Relaxed structures from a DFT study of NbCl5 adsorbed on bare Cu(111)

They can include metastable forms and reference structures, such as a clean host or a free molecule. Learned potentials proposed many of the starting structures, and made any amorphous part.

A slab (Cl5Cu64Nb), relaxed in r2SCAN+rVV10 with the first 32 atoms held:
70
Lattice="10.07 0 0 -5.035 8.7209 0 0 0 27" pbc="T T F"
Cu 0 1.454 5
Cu 2.518 1.454 5
Cu 5.035 1.454 5
Cu 7.553 1.454 5
Cu -1.259 3.634 5
Cu 1.259 3.634 5
Cu 3.776 3.634 5
Cu 6.294 3.634 5
Cu -2.518 5.814 5
Cu 0 5.814 5
Cu 2.518 5.814 5
Cu 5.035 5.814 5
Cu -3.776 7.994 5
Cu -1.259 7.994 5
Cu 1.259 7.994 5
Cu 3.776 7.994 5
Cu 1.259 0.727 7.056
Cu 3.776 0.727 7.056
Cu 6.294 0.727 7.056
Cu 8.811 0.727 7.056
Cu 0 2.907 7.056
Cu 2.518 2.907 7.056
Cu 5.035 2.907 7.056
Cu 7.553 2.907 7.056
Cu -1.259 5.087 7.056
Cu 1.259 5.087 7.056
Cu 3.776 5.087 7.056
Cu 6.294 5.087 7.056
Cu -2.518 7.267 7.056
Cu 0 7.267 7.056
Cu 2.518 7.267 7.056
Cu 5.035 7.267 7.056
Cu 2.486 0.021 9.106
Cu 4.998 0.012 9.094
Cu 7.523 0.023 9.083
Cu 10.034 0.018 9.075
Cu 1.227 2.203 9.09
Cu 3.736 2.201 9.09
Cu 6.267 2.204 9.089
Cu 8.781 2.218 9.115
Cu -0.047 4.374 9.136
Cu 2.482 4.393 9.118
Cu 5.006 4.385 9.083
Cu 7.54 4.374 9.12
Cu -1.284 6.56 9.091
Cu 1.236 6.557 9.12
Cu 3.722 6.552 9.116
Cu 6.256 6.561 9.076
Cu -0.054 1.439 11.088
Cu 2.481 1.466 11.127
Cu 4.999 1.486 11.109
Cu 7.5 1.474 11.114
Cu 1.211 3.658 11.128
Cu 3.771 3.653 11.087
Cu 6.239 3.655 11.114
Cu -0.051 5.832 11.134
Cu 4.995 5.84 11.11
Cu -2.605 5.853 11.087
Cu -3.837 8.015 11.104
Cu -1.308 8.035 11.133
Cu 3.73 8.033 11.107
Cu 1.227 8.063 11.089
Cu -1.319 3.649 11.262
Cu 2.48 5.848 11.258
Cl -0.638 6.851 13.347
Cl 1.774 2.696 13.371
Cl -1.529 3.535 13.593
Nb 0.572 4.767 13.614
Cl 2.682 5.984 13.592
Cl 0.534 4.828 15.923

A slab (Cl5Cu64Nb, net moment 1.2 μB), relaxed in r2SCAN+rVV10 with the first 32 atoms held:
70
Lattice="10.07 0 0 -5.035 8.7209 0 0 0 27" pbc="T T F"
Cu 0 1.454 5
Cu 2.518 1.454 5
Cu 5.035 1.454 5
Cu 7.553 1.454 5
Cu -1.259 3.634 5
Cu 1.259 3.634 5
Cu 3.776 3.634 5
Cu 6.294 3.634 5
Cu -2.518 5.814 5
Cu 0 5.814 5
Cu 2.518 5.814 5
Cu 5.035 5.814 5
Cu -3.776 7.994 5
Cu -1.259 7.994 5
Cu 1.259 7.994 5
Cu 3.776 7.994 5
Cu 1.259 0.727 7.056
Cu 3.776 0.727 7.056
Cu 6.294 0.727 7.056
Cu 8.811 0.727 7.056
Cu 0 2.907 7.056
Cu 2.518 2.907 7.056
Cu 5.035 2.907 7.056
Cu 7.553 2.907 7.056
Cu -1.259 5.087 7.056
Cu 1.259 5.087 7.056
Cu 3.776 5.087 7.056
Cu 6.294 5.087 7.056
Cu -2.518 7.267 7.056
Cu 0 7.267 7.056
Cu 2.518 7.267 7.056
Cu 5.035 7.267 7.056
Cu 2.483 0.02 9.084
Cu 5.015 0.01 9.117
Cu 7.523 0.006 9.103
Cu 10.023 0.014 9.107
Cu 1.225 2.208 9.104
Cu 3.742 2.214 9.115
Cu 6.26 2.195 9.083
Cu 8.785 2.198 9.084
Cu -0.015 4.387 9.138
Cu 2.485 4.351 9.094
Cu 4.994 4.387 9.102
Cu 7.527 4.386 9.086
Cu -1.284 6.557 9.103
Cu 1.202 6.574 9.095
Cu 3.756 6.568 9.097
Cu 6.246 6.553 9.11
Cu 2.449 5.823 10.996
Cu -0.052 1.473 11.095
Cu 2.482 1.458 11.115
Cu 4.997 1.481 11.11
Cu 7.513 1.506 11.093
Cu -1.322 3.647 11.1
Cu 6.276 3.643 11.092
Cu -2.573 5.836 11.097
Cu -3.815 8.027 11.115
Cu -1.317 8.043 11.116
Cu 1.218 3.638 11.226
Cu 3.753 3.647 11.177
Cu -0.066 5.853 11.21
Cu 5.01 5.851 11.178
Cu 1.221 8.039 11.18
Cu 3.748 8.031 11.179
Cl 4.324 4.805 13.26
Cl 2.482 7.986 13.286
Cl 1.217 3.169 13.532
Nb 1.863 5.518 13.534
Cl -0.485 6.139 13.512
Cl 2.307 5.723 15.783

A slab (Cl5Cu64Nb, net moment 0.6 μB), relaxed in rev-vdW-DF2 with the first 32 atoms held:
70
Lattice="10.204 0 0 -5.102 8.8369 0 0 0 27.3591" pbc="T T F"
Cu 0 1.473 5.066
Cu 2.551 1.473 5.066
Cu 5.102 1.473 5.066
Cu 7.653 1.473 5.066
Cu -1.276 3.682 5.066
Cu 1.276 3.682 5.066
Cu 3.826 3.682 5.066
Cu 6.378 3.682 5.066
Cu -2.551 5.891 5.066
Cu 0 5.891 5.066
Cu 2.551 5.891 5.066
Cu 5.102 5.891 5.066
Cu -3.826 8.1 5.066
Cu -1.276 8.1 5.066
Cu 1.276 8.1 5.066
Cu 3.826 8.1 5.066
Cu 1.276 0.737 7.15
Cu 3.826 0.737 7.15
Cu 6.378 0.737 7.15
Cu 8.928 0.737 7.15
Cu 0 2.946 7.15
Cu 2.551 2.946 7.15
Cu 5.102 2.946 7.15
Cu 7.653 2.946 7.15
Cu -1.276 5.155 7.15
Cu 1.276 5.155 7.15
Cu 3.826 5.155 7.15
Cu 6.378 5.155 7.15
Cu -2.551 7.364 7.15
Cu 0 7.364 7.15
Cu 2.552 7.364 7.15
Cu 5.102 7.364 7.15
Cu 2.516 0.018 9.199
Cu 5.082 0.01 9.231
Cu 7.627 0.007 9.22
Cu 10.16 0.011 9.225
Cu 1.243 2.237 9.225
Cu 3.795 2.239 9.231
Cu 6.346 2.221 9.2
Cu 8.905 2.228 9.201
Cu 2.521 4.407 9.21
Cu 5.065 4.442 9.218
Cu 7.631 4.441 9.202
Cu -1.297 6.641 9.223
Cu 6.333 6.639 9.226
Cu 1.224 6.66 9.211
Cu 3.808 6.653 9.213
Cu -0.01 4.444 9.261
Cu 2.487 5.896 11.141
Cu -0.048 1.49 11.243
Cu 7.62 1.524 11.239
Cu -1.33 3.697 11.249
Cu 6.367 3.689 11.236
Cu -2.6 5.912 11.244
Cu 2.519 1.476 11.26
Cu 5.069 1.497 11.261
Cu 3.806 3.693 11.312
Cu 5.081 5.924 11.317
Cu -3.861 8.13 11.267
Cu -1.329 8.148 11.261
Cu 1.243 8.144 11.311
Cu 3.798 8.134 11.323
Cu 1.24 3.686 11.382
Cu -0.06 5.935 11.361
Cl 4.381 4.886 13.455
Cl 2.582 8.036 13.505
Nb 1.948 5.604 13.672
Cl -0.355 6.237 13.742
Cl 1.302 3.289 13.758
Cl 2.431 5.778 15.934

A slab (Cl5Cu64Nb, net moment 0.7 μB), relaxed in vdW-DF2 with the first 32 atoms held:
70
Lattice="10.6168 0 0 -5.3084 9.1944 0 0 0 28.4661" pbc="T T F"
Cu 0 1.533 5.271
Cu 2.655 1.533 5.271
Cu 5.308 1.533 5.271
Cu 7.963 1.533 5.271
Cu -1.327 3.831 5.271
Cu 1.327 3.831 5.271
Cu 3.981 3.831 5.271
Cu 6.636 3.831 5.271
Cu -2.655 6.13 5.271
Cu 0 6.13 5.271
Cu 2.655 6.13 5.271
Cu 5.308 6.13 5.271
Cu -3.981 8.428 5.271
Cu -1.327 8.428 5.271
Cu 1.327 8.428 5.271
Cu 3.981 8.428 5.271
Cu 1.327 0.766 7.439
Cu 3.981 0.766 7.439
Cu 6.636 0.766 7.439
Cu 9.289 0.766 7.439
Cu 0 3.065 7.439
Cu 2.655 3.065 7.439
Cu 5.308 3.065 7.439
Cu 7.963 3.065 7.439
Cu -1.327 5.363 7.439
Cu 1.327 5.363 7.439
Cu 3.981 5.363 7.439
Cu 6.636 5.363 7.439
Cu -2.655 7.662 7.439
Cu 0 7.662 7.439
Cu 2.655 7.662 7.439
Cu 5.308 7.662 7.439
Cu 2.627 0.015 9.567
Cu 5.295 0.008 9.6
Cu 7.927 0.009 9.598
Cu 10.593 0.018 9.57
Cu 1.302 2.326 9.6
Cu 3.956 2.307 9.572
Cu 6.611 2.311 9.579
Cu 9.268 2.309 9.573
Cu -0.015 4.61 9.613
Cu 2.621 4.604 9.593
Cu 5.283 4.614 9.577
Cu 7.942 4.61 9.576
Cu -1.348 6.904 9.585
Cu 1.29 6.92 9.613
Cu 3.957 6.911 9.574
Cu 6.607 6.915 9.575
Cu -0.031 1.542 11.723
Cu 2.635 1.532 11.715
Cu 5.282 1.557 11.722
Cu 7.94 1.559 11.721
Cu -1.375 3.825 11.71
Cu 3.979 3.829 11.7
Cu 6.608 3.842 11.731
Cu -2.712 6.141 11.699
Cu -0.045 6.147 11.749
Cu 2.632 6.145 11.689
Cu 5.287 6.143 11.72
Cu -4.009 8.447 11.725
Cu -1.376 8.46 11.704
Cu 3.979 8.458 11.704
Cu 1.313 3.83 11.805
Cu 1.305 8.456 11.806
Cl 1.579 3.82 14.538
Cl -0.83 6.104 14.477
Cl 1.434 8.536 14.55
Cl 3.861 6.255 14.662
Nb 1.503 6.177 15.166
Cl 1.407 6.163 17.453
